Relaxed structures from a DFT study of gaseous BCl(NMe2)2; name: chlorobis(dimethylamino)borane

They can include metastable forms and fragments. An ion may have rearranged or come apart. Learned potentials proposed many of the starting structures.

The neutral form of BCl(NMe2)2 (1 B, 4 C, 1 Cl, 12 H and 2 N atoms, singlet), relaxed in ωB97X-D3(BJ):
20
pbc="F F F"
B -0.614 0.524 0.243
Cl -1.928 1.651 0.766
C -1.23 -1.111 2.08
N -0.32 -0.58 1.08
C 0.991 -1.202 1.13
H -0.86 -0.915 3.103
H -2.223 -0.657 1.98
H -1.334 -2.204 1.963
H 1.719 -0.628 0.544
H 0.978 -2.243 0.756
H 1.351 -1.23 2.174
C 0.67 -0.22 -1.791
N 0.052 0.809 -0.974
C 0.06 2.112 -1.614
H 0.438 -1.219 -1.404
H 1.769 -0.109 -1.848
H 0.278 -0.163 -2.822
H -0.367 2.873 -0.95
H 1.094 2.411 -1.865
H -0.525 2.102 -2.552

The cation of BCl(NMe2)2 (1 B, 4 C, 1 Cl, 12 H and 2 N atoms, charge +1, doublet), relaxed in ωB97X-D3(BJ):
20
pbc="F F F"
B -0.214 0.807 0.258
Cl -0.682 2.249 1.128
C -1.586 -0.952 1.552
N -0.302 -0.43 1.147
C 0.887 -0.949 1.78
H -1.669 -0.906 2.652
H -2.399 -0.384 1.085
H -1.641 -2.016 1.258
H 1.759 -0.799 1.129
H 0.756 -2.008 2.044
H 1.049 -0.372 2.712
C 0.531 -0.567 -1.691
N 0.205 0.701 -1.039
C 0.337 1.861 -1.927
H 0.392 -1.416 -1.008
H 1.576 -0.558 -2.039
H -0.123 -0.719 -2.563
H 0.087 2.784 -1.393
H 1.373 1.928 -2.294
H -0.337 1.747 -2.789
